Relaxed structures from a DFT study of the 180° domain wall on (10-10) in R3c LiTaO3

They can include metastable forms and reference structures, such as a clean host or a free molecule. Learned potentials proposed many of the starting structures, and made any amorphous part.

The unit cell (LiTaO3), relaxed in r2SCAN+rVV10:
{"group": "R3c", "cell": {"a": 5.014, "c": 13.94}, "sites": [["Li", "6a", 0, 0, 0.1999], ["O", "18b", 0.0123, 0.3718, 0.7512], ["Ta", "6a", 0, 0, 0.4865]]}

The unit cell (LiTaO3), relaxed in LDA:
{"group": "R3c", "cell": {"a": 4.973, "c": 13.84}, "sites": [["Li", "6a", 0, 0, 0.3004], ["O", "18b", 0.0375, 0.3465, 0.5823], ["Ta", "6a", 0, 0, 0.0128]]}

The unit cell (LiTaO3), relaxed in HSE06:
{"group": "R3c", "cell": {"a": 5.035, "c": 13.953}, "sites": [["Li", "6a", 0, 0, 0.2012], ["O", "18b", 0.0113, 0.3755, 0.7508], ["Ta", "6a", 0, 0, 0.4865]]}

The unit cell (LiTaO3), relaxed in r2SCAN:
{"group": "R3c", "cell": {"a": 5.034, "c": 13.973}, "sites": [["Li", "6a", 0, 0, 0.2996], ["O", "18b", 0.0404, 0.345, 0.5823], ["Ta", "6a", 0, 0, 0.0136]]}

The unit cell (LiTaO3), relaxed in PBEsol:
{"group": "R3c", "cell": {"a": 5.036, "c": 13.947}, "sites": [["Li", "6a", 0, 0, 0.2995], ["O", "18b", 0.0413, 0.3453, 0.5824], ["Ta", "6a", 0, 0, 0.0132]]}
